Relaxed structures: Li2ZnVO4

One point defect at a time was put into Li2ZnVO4: Li vacancy; V vacancy. The perfect cell has 32 atoms. Its lattice was held, and the atoms relaxed.

A neutral Li vacancy in Li2ZnVO4 (P-6m2), 32-atom cell, relaxed in PBE (Quantum ESPRESSO):
{"group": "P3m1", "cell": {"a": 6.785, "c": 8.33}, "sites": [["Li", "1a", 0, 0, 0.7569], ["Li", "3d", 0.0076, 0.5038, 0.2431], ["Li", "3d", 0.5055, 0.0109, 0.7627], ["O", "1a", 0, 0, 0.4923], ["O", "1a", 0, 0, 0.9834], ["O", "1b", "1/3", "2/3", 0.2857], ["O", "1b", "1/3", "2/3", 0.7149], ["O", "3d", 0.0039, 0.502, 0.4969], ["O", "3d", 0.3373, 0.1686, 0.7046], ["O", "3d", 0.3517, 0.1759, 0.2819], ["O", "3d", 0.5005, 0.001, 0.0007], ["V", "1b", "1/3", "2/3", 0.5006], ["V", "3d", 0.3254, 0.1627, 0.4929], ["Zn", "1b", "1/3", "2/3", 0.9924], ["Zn", "3d", 0.3239, 0.162, 0.0271]]}

A neutral V vacancy in Li2ZnVO4 (P-6m2), 32-atom cell, spin-polarized, relaxed in PBE (Quantum ESPRESSO):
{"group": "P-6m2", "cell": {"a": 6.785, "c": 8.33}, "sites": [["Li", "2i", "2/3", "1/3", 0.2428], ["Li", "6n", 0.1554, 0.3109, 0.2447], ["O", "1e", "2/3", "1/3", 0], ["O", "1f", "2/3", "1/3", 0.5], ["O", "2g", 0, 0, 0.2276], ["O", "3j", 0.1746, 0.3493, 0], ["O", "3k", 0.1856, 0.3712, 0.5], ["O", "6n", 0.5066, 0.0133, 0.2884], ["V", "3k", 0.0132, 0.5066, 0.5], ["Zn", "1a", 0, 0, 0], ["Zn", "3j", 0.5007, 0.0013, 0]]}
